Relaxed point defects in ZnPSeAl (R3m)

Each is one defect in a periodic cell, named by the atoms that it adds and removes. Nearby atoms may have rearranged, and its site needn't be the most stable one. Unless it was free, the lattice is the bulk crystal's, which may come from another functional.

Zn in place of one Se atom (Al14P14Se13Zn15, charge -1, atomic moments summing to 0.5 μB), relaxed in r2SCAN+rVV10:
56
Lattice="-9.7886 3.3909 0 -1.9577 10.1726 0 -1.9577 -1.1303 -12.862" pbc="T T T"
Zn -7.81 2.198 -12.858
Zn -9.772 5.65 -12.807
P -3.904 2.298 -10.617
P -5.861 5.656 -10.566
P -11.716 9.046 -10.594
P -7.812 9.053 -10.584
P -3.891 9.055 -10.6
P -7.819 2.256 -10.533
P -9.796 5.649 -10.498
Al -3.889 0.039 -9.909
Al -3.874 6.785 -9.895
Al -9.777 3.388 -9.815
Al -5.852 3.394 -9.827
Al -11.749 6.807 -9.825
Al -7.818 6.79 -9.838
Al -9.762 10.171 -9.828
P -3.856 6.785 -7.531
P -5.84 10.22 -7.538
P -9.78 3.406 -7.417
P -5.853 3.375 -7.409
P -1.97 3.436 -7.416
P -7.81 6.789 -7.443
P -9.763 10.174 -7.425
Al -5.792 7.956 -6.847
Al -5.824 1.097 -6.683
Al -1.955 1.165 -6.735
Al -7.802 4.531 -6.712
Al -3.931 4.577 -6.676
Al -9.762 7.915 -6.706
Al -11.725 11.309 -6.724
Zn -5.641 7.931 -4.475
Se -2.044 1.261 -4.306
Se -7.857 4.375 -4.28
Se -9.852 7.907 -4.273
Se -7.707 10.985 -4.261
Se -11.722 11.329 -4.293
Se -4.186 4.754 -4.245
Zn -4.066 2.398 -3.432
Zn -9.804 5.606 -3.423
Zn -2.074 5.653 -3.426
Zn -3.909 9.152 -3.402
Zn -9.629 12.225 -3.414
Zn -6.439 6.039 -3.16
Zn -7.663 8.29 -3.155
Se -3.909 2.273 -1.025
Se -9.768 5.682 -1.015
Se -1.973 5.681 -1.026
Se -3.881 9.072 -0.991
Se -9.761 12.417 -1.016
Se -5.885 5.61 -0.872
Se -7.835 9.033 -0.9
Zn -9.743 3.423 -0.067
Zn -1.95 3.429 -0.086
Zn -9.803 10.172 -0.05
Zn -5.842 10.183 -0.057
Zn -3.914 6.806 -0.039

Zn in place of one Se atom (Al14P14Se13Zn15, charge -3, atomic moments summing to 0.4 μB), loosely relaxed in r2SCAN+rVV10:
56
Lattice="-9.7886 3.3909 0 -1.9577 10.1726 0 -1.9577 -1.1303 -12.862" pbc="T T T"
Zn -5.864 5.678 -12.763
P -3.927 2.302 -10.605
P -9.817 5.671 -10.567
P -11.741 9.065 -10.597
P -7.842 9.077 -10.579
P -3.906 9.073 -10.562
P -7.832 2.283 -10.544
P -5.876 5.674 -10.464
Al -3.923 0.04 -9.856
Al -9.788 3.426 -9.809
Al -5.869 3.405 -9.788
Al -11.758 6.812 -9.827
Al -7.868 6.817 -9.822
Al -3.882 6.804 -9.831
Al -9.784 10.19 -9.821
P -7.834 6.836 -7.464
P -3.856 6.787 -7.49
P -5.888 10.18 -7.487
P -9.79 3.425 -7.421
P -5.877 3.397 -7.394
P -1.976 3.405 -7.431
P -9.775 10.18 -7.435
Al -5.847 1.122 -6.678
Al -1.99 1.138 -6.69
Al -7.832 4.586 -6.676
Al -3.912 4.562 -6.668
Al -9.795 7.919 -6.692
Al -11.721 11.323 -6.704
Al -5.782 7.914 -6.597
Zn -4.449 8.617 -4.501
Zn -6.327 6.851 -4.447
Se -1.998 1.054 -4.276
Se -7.739 4.627 -4.258
Se -4.135 4.653 -4.276
Se -9.934 7.957 -4.272
Se -7.756 11.133 -4.253
Se -11.69 11.435 -4.311
Zn -7.69 2.29 -3.454
Zn -3.908 2.357 -3.502
Zn -9.814 5.636 -3.469
Zn -2.124 5.751 -3.484
Zn -7.58 8.626 -3.426
Zn -5.139 7.545 -2.454
Se -3.91 2.284 -1.045
Se -9.792 5.695 -1.029
Se -1.985 5.718 -1.033
Se -7.858 9.084 -0.989
Se -9.748 12.484 -1.017
Se -5.866 5.692 -0.927
Se -3.887 9.079 -0.884
Zn -1.963 3.45 -0.09
Zn -9.792 10.21 -0.069
Zn -9.731 3.45 -0.03
Zn -5.819 3.401 -0.02
Zn -7.818 6.823 -0.034
Zn -5.869 10.19 -0.045

Zn in place of one P atom (Al14P13Se14Zn15, charge +1), relaxed in r2SCAN+rVV10:
56
Lattice="-9.7886 3.3909 0 -1.9577 10.1726 0 -1.9577 -1.1303 -12.862" pbc="T T T"
Zn -7.757 9.095 -12.852
Zn -5.808 5.676 -12.85
Zn -11.749 9.083 -12.834
P -7.781 2.204 -10.611
P -9.819 5.772 -10.59
Zn -3.941 8.987 -10.576
P -3.859 2.098 -10.534
P -5.977 5.505 -10.53
P -7.958 8.998 -10.535
P -11.909 9.128 -10.505
Al -9.673 3.494 -10.091
Al -5.843 3.249 -9.8
Al -11.806 6.801 -9.796
Al -7.859 6.762 -9.78
Al -9.903 10.166 -9.798
Al -4.181 6.643 -9.628
Al -6.112 10.057 -9.644
P -9.865 3.348 -7.599
P -5.898 3.336 -7.408
P -2 3.375 -7.398
P -7.871 6.761 -7.381
P -9.84 10.163 -7.405
P -3.986 6.742 -7.283
P -5.925 10.118 -7.304
Al -7.887 4.471 -6.782
Al -1.968 1.1 -6.733
Al -9.828 7.906 -6.695
Al -11.788 11.306 -6.716
Al -7.882 11.274 -6.653
Al -3.955 4.468 -6.638
Al -5.928 7.869 -6.559
Se -1.924 1.095 -4.282
Se -7.843 4.519 -4.333
Se -9.79 7.953 -4.269
Se -11.767 11.323 -4.261
Se -3.919 4.504 -4.22
Se -7.827 11.31 -4.241
Se -5.849 7.928 -4.128
Zn -3.87 2.234 -3.368
Zn -7.83 2.277 -3.398
Zn -9.773 5.682 -3.428
Zn -5.89 5.629 -3.337
Zn -1.958 5.665 -3.33
Zn -7.839 9.06 -3.309
Zn -3.852 9.07 -3.185
Se -3.816 2.264 -0.991
Se -5.826 5.694 -0.953
Se -9.703 5.817 -1.042
Se -9.648 12.44 -1.015
Se -1.922 5.663 -0.938
Se -7.791 9.158 -0.936
Se -3.727 9.147 -0.757
Zn -9.427 3.636 -0.16
Zn -5.736 3.41 -0.068
Zn -1.906 3.392 0
Zn -7.737 6.908 -0.049

Zn in place of one P atom (Al14P13Se14Zn15, charge +3), relaxed in r2SCAN+rVV10:
56
Lattice="-9.7886 3.3909 0 -1.9577 10.1726 0 -1.9577 -1.1303 -12.862" pbc="T T T"
P -7.817 2.218 -10.602
P -3.901 2.289 -10.597
P -5.908 5.639 -10.593
P -9.796 5.703 -10.589
P -11.713 9.037 -10.59
P -7.846 9.035 -10.585
Al -4.173 0.16 -9.765
Al -5.884 3.379 -9.839
Al -9.503 3.564 -9.769
Al -3.916 6.465 -9.766
Al -11.744 6.786 -9.806
Al -7.825 6.798 -9.806
Al -9.794 10.168 -9.801
Zn -3.909 9.05 -9.02
P -9.825 3.374 -7.406
P -5.877 3.386 -7.442
P -1.962 3.414 -7.422
P -7.854 6.769 -7.421
P -3.919 6.824 -7.402
P -9.772 10.162 -7.42
P -5.845 10.154 -7.396
Al -5.889 1.147 -6.682
Al -7.797 4.531 -6.677
Al -3.924 4.496 -6.685
Al -9.789 7.913 -6.677
Al -1.958 1.194 -6.639
Al -5.927 7.883 -6.642
Al -11.691 11.277 -6.643
Se -7.848 4.506 -4.267
Se -3.928 4.537 -4.279
Se -9.795 7.927 -4.264
Se -7.808 11.289 -4.278
Se -1.95 1.139 -4.237
Se -5.888 7.901 -4.247
Se -11.758 11.319 -4.242
Zn -7.793 2.237 -3.384
Zn -3.917 2.28 -3.371
Zn -5.887 5.635 -3.359
Zn -9.775 5.687 -3.361
Zn -1.963 5.653 -3.369
Zn -3.942 9.041 -3.355
Zn -7.839 9.037 -3.345
Se -3.931 2.266 -0.993
Se -1.957 5.636 -0.992
Se -9.783 5.713 -0.957
Se -5.868 5.657 -0.982
Se -7.831 9.045 -0.972
Se -3.974 9.013 -0.952
Se -9.733 12.386 -0.979
Zn -9.78 3.384 -0.678
Zn -5.851 3.424 -0.069
Zn -2.004 3.39 -0.066
Zn -3.887 6.734 -0.063
Zn -7.772 6.801 -0.057
Zn -9.804 10.112 -0.059
Zn -5.906 10.216 -0.056

Zn in place of one P atom (Al14P13Se14Zn15, charge -1), relaxed in r2SCAN+rVV10:
56
Lattice="-9.7886 3.3909 0 -1.9577 10.1726 0 -1.9577 -1.1303 -12.862" pbc="T T T"
Zn -7.832 8.952 -12.697
P -3.873 2.16 -10.555
P -5.807 5.523 -10.585
P -3.935 8.946 -10.564
P -7.822 2.175 -10.535
P -9.8 5.55 -10.546
P -11.721 8.992 -10.546
P -7.816 8.842 -10.322
Al -9.823 3.291 -9.834
Al -5.821 3.281 -9.837
Al -11.728 6.735 -9.789
Al -3.891 6.708 -9.793
Al -5.848 10.094 -9.758
Al -7.761 6.442 -9.704
Al -9.772 10.092 -9.736
P -9.87 3.383 -7.45
P -5.9 3.374 -7.449
P -2.036 3.481 -7.388
P -3.863 6.802 -7.392
P -5.805 10.28 -7.38
Zn -7.843 7.054 -7.274
P -9.812 10.232 -7.347
Al -7.903 4.613 -7.154
Al -5.859 1.136 -6.697
Al -1.937 1.247 -6.702
Al -3.995 4.554 -6.701
Al -5.778 8.021 -6.726
Al -11.739 11.342 -6.677
Al -9.886 7.977 -6.584
Se -7.848 4.665 -4.528
Se -1.948 1.191 -4.25
Se -7.828 11.364 -4.252
Se -3.946 4.543 -4.241
Se -5.838 7.988 -4.234
Se -11.756 11.384 -4.235
Se -9.853 8.013 -4.142
Zn -7.821 2.428 -3.449
Zn -9.737 5.7 -3.39
Zn -5.932 5.698 -3.406
Zn -3.906 2.284 -3.288
Zn -2.017 5.733 -3.298
Zn -7.811 9.09 -3.335
Zn -3.921 9.113 -3.296
Se -9.774 5.62 -0.993
Se -5.89 5.627 -0.999
Se -9.784 12.444 -1.032
Se -3.92 2.185 -0.886
Se -1.957 5.629 -0.927
Se -7.818 9.032 -0.93
Se -3.93 9.027 -0.909
Zn -1.936 3.345 -0.015
Zn -5.879 3.37 -0.004
Zn -3.923 6.741 -0.037
Zn -7.829 6.753 -0.01
Zn -9.778 10.182 -0.019
Zn -11.729 13.534 -0.02

Zn in place of one P atom (Al14P13Se14Zn15, charge -3), relaxed in r2SCAN+rVV10:
56
Lattice="-9.7886 3.3909 0 -1.9577 10.1726 0 -1.9577 -1.1303 -12.862" pbc="T T T"
Zn -7.827 2.282 -12.853
Zn -3.902 2.257 -12.858
Zn -11.735 2.268 -12.839
Zn -5.866 5.649 -12.835
Zn -11.731 9.002 -12.82
P -9.801 5.651 -10.572
P -7.835 9.055 -10.567
P -7.844 2.273 -10.535
P -3.923 2.257 -10.537
P -5.887 5.655 -10.544
P -11.74 9.041 -10.505
P -3.912 9.039 -10.525
Al -3.925 -0.008 -9.789
Al -9.794 3.419 -9.777
Al -5.878 3.406 -9.786
Al -11.737 6.771 -9.786
Al -3.932 6.77 -9.78
Al -9.764 10.181 -9.781
Al -7.848 6.793 -9.669
P -5.9 3.314 -7.393
P -9.815 3.367 -7.384
P -2.013 3.447 -7.397
P -3.879 6.777 -7.388
P -9.792 10.209 -7.389
P -5.796 10.177 -7.397
Zn -7.818 6.773 -7.346
Al -7.834 4.572 -6.763
Al -9.72 7.889 -6.797
Al -5.911 7.876 -6.757
Al -1.93 1.193 -6.742
Al -3.982 4.517 -6.74
Al -7.781 11.241 -6.734
Al -11.735 11.302 -6.72
Se -1.945 1.14 -4.276
Se -3.951 4.542 -4.272
Se -9.836 7.941 -4.257
Se -7.828 11.266 -4.265
Se -7.826 4.445 -4.229
Se -5.805 7.946 -4.228
Se -11.738 11.305 -4.249
Zn -3.918 2.272 -3.4
Zn -9.749 5.676 -3.416
Zn -5.921 5.68 -3.369
Zn -7.827 8.975 -3.379
Zn -1.957 5.638 -3.325
Zn -3.889 9.056 -3.301
Zn -9.768 12.41 -3.298
Se -3.924 2.294 -1.004
Se -9.81 5.636 -1.009
Se -5.885 5.669 -0.964
Se -7.831 9.036 -0.974
Se -1.966 5.656 -0.942
Se -3.913 9.062 -0.916
Se -9.782 12.397 -0.907
Zn -7.871 6.765 -0.008
Zn -5.89 10.22 -0.003

Zn in place of one P atom (Al14P13Se14Zn15, charge -2, atomic moments summing to 0.4 μB), relaxed in r2SCAN+rVV10:
56
Lattice="-9.7886 3.3909 0 -1.9577 10.1726 0 -1.9577 -1.1303 -12.862" pbc="T T T"
Zn -7.828 2.25 -12.859
Zn -9.796 5.636 -12.858
Zn -5.884 5.634 -12.858
Zn -11.728 9.035 -12.854
Zn -7.835 9.028 -12.801
P -5.851 5.602 -10.552
P -7.828 2.229 -10.536
P -3.897 2.222 -10.546
P -9.791 5.613 -10.542
P -11.731 9.019 -10.53
P -7.821 8.974 -10.477
P -3.918 9 -10.545
Al -9.802 3.36 -9.803
Al -5.849 3.352 -9.809
Al -3.906 6.745 -9.786
Al -11.73 6.76 -9.782
Al -9.767 10.141 -9.767
Al -5.862 10.141 -9.784
Al -7.796 6.657 -9.688
P -5.894 3.328 -7.419
P -9.844 3.368 -7.415
P -2.023 3.466 -7.388
P -3.871 6.786 -7.391
P -9.803 10.223 -7.374
P -5.797 10.224 -7.397
Zn -7.842 6.876 -7.292
Al -7.861 4.566 -6.935
Al -5.853 7.943 -6.766
Al -5.838 1.09 -6.716
Al -1.931 1.22 -6.724
Al -3.99 4.532 -6.723
Al -9.801 7.94 -6.686
Al -11.739 11.317 -6.698
Se -7.837 4.526 -4.351
Se -1.946 1.165 -4.264
Se -3.951 4.542 -4.26
Se -7.827 11.307 -4.259
Se -9.85 7.969 -4.201
Se -5.834 7.96 -4.249
Se -11.754 11.332 -4.244
Zn -7.82 2.314 -3.362
Zn -3.913 2.278 -3.351
Zn -9.742 5.681 -3.39
Zn -5.929 5.688 -3.383
Zn -7.825 9.028 -3.359
Zn -1.992 5.679 -3.307
Zn -3.915 9.077 -3.314
Se -3.917 2.242 -0.953
Se -9.788 5.641 -0.989
Se -5.889 5.641 -0.977
Se -7.824 9.034 -0.956
Se -9.789 12.426 -0.964
Se -1.964 5.653 -0.928
Se -3.919 9.042 -0.926
Zn -9.782 3.389 0.001
Zn -1.944 3.376 -0.005

Zn in place of one Al atom (Al13P14Se14Zn15, charge -1), relaxed in r2SCAN+rVV10:
56
Lattice="-9.7886 3.3909 0 -1.9577 10.1726 0 -1.9577 -1.1303 -12.862" pbc="T T T"
P -7.831 2.259 -10.558
P -3.919 2.268 -10.58
P -9.793 5.648 -10.573
P -5.875 5.659 -10.559
P -11.745 9.044 -10.573
P -7.828 9.042 -10.561
P -3.92 9.043 -10.559
Al -3.913 0.015 -9.815
Al -9.79 3.391 -9.835
Al -5.868 3.401 -9.837
Al -11.744 6.784 -9.843
Al -7.837 6.78 -9.813
Al -3.905 6.781 -9.812
Al -9.781 10.169 -9.835
P -9.793 3.381 -7.43
P -5.879 3.403 -7.43
P -1.957 3.39 -7.435
P -7.844 6.78 -7.436
P -3.905 6.779 -7.436
P -9.776 10.171 -7.429
P -5.874 10.19 -7.439
Zn -5.869 7.915 -6.791
Al -5.844 1.136 -6.739
Al -1.972 1.127 -6.74
Al -7.841 4.544 -6.74
Al -3.906 4.543 -6.744
Al -9.771 7.9 -6.737
Al -11.75 11.282 -6.74
Se -1.96 1.119 -4.288
Se -7.824 4.52 -4.289
Se -3.922 4.52 -4.294
Se -9.785 7.919 -4.285
Se -5.872 7.902 -4.286
Se -11.753 11.31 -4.289
Se -7.83 11.295 -4.287
Zn -7.824 2.255 -3.377
Zn -3.914 2.262 -3.377
Zn -9.787 5.65 -3.387
Zn -5.866 5.686 -3.364
Zn -1.96 5.653 -3.382
Zn -7.784 9.014 -3.367
Zn -3.951 9.014 -3.364
Se -3.922 2.262 -0.988
Se -5.872 5.643 -0.974
Se -9.792 5.653 -0.997
Se -1.968 5.659 -0.994
Se -7.838 9.043 -0.979
Se -3.914 9.053 -0.975
Se -9.794 12.434 -0.987
Zn -9.786 3.395 -0.021
Zn -5.875 3.383 -0.022
Zn -1.953 3.397 -0.043
Zn -7.827 6.775 -0.036
Zn -3.92 6.794 -0.021
Zn -9.791 10.171 -0.036
Zn -5.873 10.176 -0.024

Al in place of one Se atom (Al15P14Se13Zn14, charge +3), loosely relaxed in r2SCAN+rVV10:
56
Lattice="-9.7886 3.3909 0 -1.9577 10.1726 0 -1.9577 -1.1303 -12.862" pbc="T T T"
Al -5.872 7.917 -11.97
P -7.834 2.256 -10.638
P -3.92 2.293 -10.607
P -9.815 5.632 -10.604
P -5.883 5.72 -10.583
P -11.723 9.03 -10.603
P -7.779 9.009 -10.58
P -3.974 9.015 -10.589
Al -9.744 3.401 -9.859
Al -5.884 3.358 -9.864
Al -9.808 10.195 -9.865
Al -3.916 0.088 -9.782
Al -7.908 6.742 -9.78
Al -3.841 6.745 -9.787
Al -11.744 6.784 -9.847
P -9.803 3.377 -7.47
P -5.88 3.408 -7.481
P -1.957 3.405 -7.461
P -9.76 10.162 -7.484
P -7.845 6.776 -7.422
P -3.914 6.785 -7.422
P -5.868 10.179 -7.417
Al -5.872 1.152 -6.755
Al -1.944 1.159 -6.757
Al -7.837 4.509 -6.75
Al -11.709 11.288 -6.776
Al -3.913 4.514 -6.749
Al -9.795 7.918 -6.73
Al -5.884 7.908 -6.743
Se -1.942 1.178 -4.301
Se -7.825 4.528 -4.32
Se -3.911 4.492 -4.319
Se -9.787 7.925 -4.297
Se -5.918 7.888 -4.288
Se -11.69 11.263 -4.322
Se -7.848 11.324 -4.325
Zn -3.896 9.034 -3.938
Zn -3.945 2.241 -3.412
Zn -7.817 2.3 -3.416
Zn -5.842 5.608 -3.422
Zn -1.977 5.607 -3.409
Zn -9.738 5.671 -3.41
Zn -7.851 9.092 -3.413
Se -3.905 2.254 -1.025
Se -5.894 5.649 -1.035
Se -9.826 5.688 -1.025
Se -1.941 5.69 -1.023
Se -7.814 9.017 -1.027
Se -9.811 12.39 -1.032
Zn -5.894 3.37 -0.099
Zn -1.977 3.423 -0.06
Zn -9.592 3.523 -0.074
Zn -3.931 6.562 -0.065
Zn -7.831 6.768 -0.057
Zn -9.761 10.153 -0.051
Zn -6.038 10.264 -0.074

Al in place of one Se atom (Al15P14Se13Zn14, charge +5), relaxed in r2SCAN+rVV10:
56
Lattice="-9.7886 3.3909 0 -1.9577 10.1726 0 -1.9577 -1.1303 -12.862" pbc="T T T"
Al -5.869 7.921 -11.265
P -7.832 2.264 -10.698
P -3.906 2.327 -10.643
P -9.85 5.624 -10.643
P -5.891 5.72 -10.611
P -11.697 9.007 -10.65
P -7.774 9.017 -10.599
P -3.965 9.018 -10.59
Al -5.883 3.252 -9.819
Al -9.653 3.452 -9.81
Al -7.991 6.702 -9.755
Al -11.742 6.788 -9.82
Al -9.9 10.258 -9.824
Al -3.902 0.185 -9.739
Al -3.765 6.691 -9.749
P -9.809 3.372 -7.463
P -5.887 3.422 -7.479
P -1.956 3.405 -7.461
P -9.751 10.161 -7.485
P -7.854 6.772 -7.431
P -3.911 6.782 -7.418
P -5.869 10.187 -7.41
Al -5.891 7.906 -6.762
Al -11.705 11.283 -6.763
Al -5.871 1.162 -6.749
Al -1.945 1.169 -6.743
Al -7.846 4.51 -6.739
Al -3.907 4.511 -6.749
Al -9.801 7.914 -6.726
Se -1.932 1.183 -4.303
Se -7.811 4.53 -4.328
Se -3.913 4.484 -4.336
Se -9.785 7.918 -4.308
Se -5.919 7.89 -4.324
Se -11.692 11.256 -4.329
Se -7.856 11.322 -4.337
Zn -3.898 9.035 -4.018
Zn -3.949 2.23 -3.466
Zn -7.823 2.304 -3.458
Zn -5.823 5.621 -3.473
Zn -1.98 5.595 -3.462
Zn -7.846 9.087 -3.471
Zn -9.719 5.665 -3.446
Se -3.881 2.29 -1.07
Se -5.93 5.648 -1.076
Se -9.832 5.69 -1.052
Se -1.927 5.68 -1.066
Se -7.819 8.997 -1.073
Se -9.809 12.369 -1.066
Zn -5.891 3.366 -0.178
Zn -1.958 3.428 -0.092
Zn -7.842 6.774 -0.092
Zn -9.764 10.134 -0.097
Zn -9.379 3.635 -0.031
Zn -3.935 6.295 -0.038
Zn -6.286 10.42 -0.031

Al in place of one Se atom (Al15P14Se13Zn14, charge -1), relaxed in r2SCAN+rVV10:
56
Lattice="-9.7886 3.3909 0 -1.9577 10.1726 0 -1.9577 -1.1303 -12.862" pbc="T T T"
Zn -9.777 5.646 -12.828
P -3.913 2.281 -10.615
P -5.869 5.642 -10.573
P -11.714 9.031 -10.604
P -7.819 9.048 -10.568
P -3.883 9.046 -10.579
P -7.825 2.254 -10.535
P -9.816 5.631 -10.527
Al -3.889 0.025 -9.894
Al -7.845 6.767 -9.875
Al -3.873 6.768 -9.909
Al -9.78 3.382 -9.807
Al -5.857 3.383 -9.826
Al -11.758 6.793 -9.829
Al -9.771 10.166 -9.826
P -3.862 6.763 -7.552
P -7.868 6.736 -7.499
P -5.855 10.177 -7.523
P -9.797 3.384 -7.413
P -5.862 3.352 -7.405
P -1.987 3.409 -7.418
P -9.783 10.158 -7.422
Al -5.865 7.862 -6.909
Al -1.97 1.138 -6.72
Al -7.822 4.5 -6.719
Al -3.94 4.565 -6.693
Al -9.78 7.895 -6.715
Al -7.791 11.242 -6.689
Al -11.743 11.295 -6.703
Al -5.544 7.949 -4.496
Se -2.011 1.305 -4.293
Se -7.865 4.364 -4.284
Se -4.176 4.804 -4.254
Se -9.819 7.933 -4.276
Se -7.67 10.991 -4.254
Se -11.733 11.378 -4.271
Zn -4.027 2.424 -3.431
Zn -9.783 5.641 -3.42
Zn -2.039 5.696 -3.434
Zn -9.624 12.208 -3.414
Zn -4.005 9.202 -3.271
Zn -6.456 6.021 -3.202
Zn -7.621 8.39 -3.167
Se -3.914 2.292 -1.023
Se -9.766 5.689 -1.015
Se -1.963 5.684 -1.032
Se -9.739 12.422 -1.015
Se -5.881 5.643 -0.91
Se -7.813 9.038 -0.897
Se -3.837 9.111 -0.896
Zn -1.948 3.432 -0.083
Zn -9.794 10.174 -0.058
Zn -9.695 3.446 -0.034
Zn -5.85 3.368 0
Zn -3.903 6.813 -0.045
Zn -5.832 10.204 -0.035

Al in place of one Se atom (Al15P14Se13Zn14, charge -3), relaxed in r2SCAN+rVV10:
56
Lattice="-9.7886 3.3909 0 -1.9577 10.1726 0 -1.9577 -1.1303 -12.862" pbc="T T T"
P -3.92 2.311 -10.626
P -9.805 5.66 -10.606
P -5.876 5.681 -10.558
P -11.75 9.072 -10.57
P -7.831 9.071 -10.578
P -7.824 2.263 -10.535
P -3.905 9.081 -10.541
Al -3.915 0.062 -9.855
Al -11.743 6.807 -9.854
Al -7.857 6.799 -9.854
Al -9.776 3.419 -9.821
Al -5.865 3.423 -9.835
Al -3.9 6.805 -9.823
Al -9.779 10.181 -9.813
P -1.96 3.415 -7.455
P -7.858 6.803 -7.497
P -3.903 6.799 -7.472
P -5.873 10.228 -7.497
P -9.777 3.413 -7.433
P -5.878 3.422 -7.44
P -9.779 10.192 -7.422
Al -5.849 1.157 -6.694
Al -1.961 1.15 -6.711
Al -7.828 4.576 -6.693
Al -3.912 4.558 -6.707
Al -9.78 7.928 -6.692
Al -5.878 7.945 -6.685
Al -11.753 11.316 -6.7
Se -1.838 1.121 -4.302
Se -3.954 4.415 -4.295
Se -7.839 4.558 -4.281
Al -5.909 7.938 -4.286
Se -9.879 8.03 -4.28
Se -11.712 11.339 -4.291
Se -7.859 11.388 -4.278
Zn -9.755 5.771 -3.451
Zn -3.824 2.155 -3.437
Zn -7.843 2.328 -3.404
Zn -2.092 5.689 -3.449
Zn -5.799 5.824 -3.372
Zn -4.051 8.941 -3.353
Zn -7.724 9.033 -3.4
Se -3.916 2.26 -1.019
Se -9.792 5.706 -1.028
Se -1.99 5.705 -1.031
Se -9.79 12.468 -0.986
Se -5.87 5.612 -0.922
Se -7.881 9.103 -0.95
Se -3.852 9.096 -0.909
Zn -1.967 3.445 -0.1
Zn -7.815 6.821 -0.083
Zn -5.869 10.17 -0.054
Zn -5.857 3.383 -0.003
Zn -9.757 3.46 -0.004
Zn -3.941 6.818 -0.03
Zn -9.807 10.199 -0.031

Al in place of one Se atom (Al15P14Se13Zn14, charge +4, atomic moments summing to 0.4 μB), relaxed in r2SCAN+rVV10:
56
Lattice="-9.7886 3.3909 0 -1.9577 10.1726 0 -1.9577 -1.1303 -12.862" pbc="T T T"
Al -5.876 7.914 -11.662
P -7.833 2.258 -10.664
P -3.915 2.305 -10.622
P -9.83 5.628 -10.623
P -5.884 5.727 -10.582
P -11.715 9.019 -10.626
P -7.769 9.004 -10.578
P -3.978 9.012 -10.584
Al -9.848 10.219 -9.851
Al -3.909 0.127 -9.761
Al -5.884 3.316 -9.847
Al -9.707 3.421 -9.84
Al -7.944 6.719 -9.765
Al -3.808 6.725 -9.768
Al -11.744 6.784 -9.837
P -9.808 3.372 -7.469
P -5.883 3.416 -7.484
P -1.958 3.405 -7.465
P -9.753 10.16 -7.489
P -7.851 6.773 -7.425
P -3.913 6.783 -7.42
P -5.87 10.181 -7.414
Al -5.872 1.158 -6.753
Al -1.946 1.164 -6.755
Al -5.889 7.905 -6.756
Al -11.706 11.284 -6.773
Al -7.843 4.507 -6.747
Al -3.911 4.511 -6.748
Al -9.8 7.916 -6.729
Se -1.943 1.18 -4.308
Se -7.815 4.529 -4.325
Se -3.915 4.49 -4.325
Se -9.787 7.917 -4.302
Se -5.927 7.89 -4.309
Se -11.69 11.258 -4.329
Se -7.856 11.323 -4.329
Zn -3.9 9.032 -4.008
Zn -3.95 2.237 -3.438
Zn -7.825 2.304 -3.433
Zn -5.833 5.619 -3.442
Zn -1.977 5.599 -3.436
Zn -9.732 5.661 -3.434
Zn -7.855 9.09 -3.437
Se -3.889 2.276 -1.047
Se -9.833 5.691 -1.043
Se -5.903 5.653 -1.049
Se -1.927 5.688 -1.046
Se -7.81 9.006 -1.045
Se -9.808 12.384 -1.045
Zn -5.886 3.37 -0.132
Zn -1.966 3.433 -0.072
Zn -7.838 6.766 -0.074
Zn -9.756 10.145 -0.073
Zn -9.472 3.592 -0.034
Zn -3.919 6.425 -0.033
Zn -6.171 10.354 -0.03

Al in place of one Se atom (Al15P14Se13Zn14, charge -2, atomic moments summing to 0.5 μB), relaxed in r2SCAN+rVV10:
56
Lattice="-9.7886 3.3909 0 -1.9577 10.1726 0 -1.9577 -1.1303 -12.862" pbc="T T T"
Zn -9.785 5.649 -12.857
P -3.916 2.288 -10.626
P -5.873 5.647 -10.561
P -11.726 9.037 -10.594
P -7.825 9.048 -10.574
P -3.892 9.049 -10.557
P -7.821 2.249 -10.542
P -9.814 5.631 -10.546
Al -3.901 0.036 -9.884
Al -7.85 6.772 -9.864
Al -3.881 6.77 -9.869
Al -9.776 3.383 -9.808
Al -5.859 3.388 -9.824
Al -11.755 6.791 -9.834
Al -9.774 10.164 -9.819
P -7.867 6.753 -7.497
P -3.884 6.768 -7.515
P -5.862 10.198 -7.525
P -9.788 3.383 -7.419
P -5.873 3.373 -7.416
P -1.981 3.4 -7.43
P -9.786 10.16 -7.421
Al -5.883 7.9 -6.832
Al -5.843 1.099 -6.688
Al -1.964 1.131 -6.712
Al -7.826 4.522 -6.702
Al -3.93 4.548 -6.68
Al -9.786 7.896 -6.704
Al -11.752 11.292 -6.693
Al -5.647 7.968 -4.433
Se -1.942 1.207 -4.291
Se -7.854 4.425 -4.278
Se -4.093 4.62 -4.262
Se -9.845 7.954 -4.28
Se -7.733 11.114 -4.27
Se -11.695 11.349 -4.273
Zn -3.937 2.329 -3.461
Zn -2.067 5.673 -3.451
Zn -9.773 5.679 -3.437
Zn -9.646 12.306 -3.424
Zn -7.632 8.578 -3.263
Zn -3.973 9.074 -3.278
Zn -6.274 6.015 -3.242
Se -3.906 2.261 -1.032
Se -9.777 5.679 -1.022
Se -1.98 5.685 -1.035
Se -9.757 12.427 -1.008
Se -5.886 5.617 -0.897
Se -7.843 9.039 -0.915
Se -3.841 9.096 -0.883
Zn -1.958 3.429 -0.097
Zn -9.801 10.171 -0.055
Zn -5.843 3.346 -0.012
Zn -9.711 3.439 -0.015
Zn -3.923 6.802 -0.034
Zn -5.858 10.18 -0.046
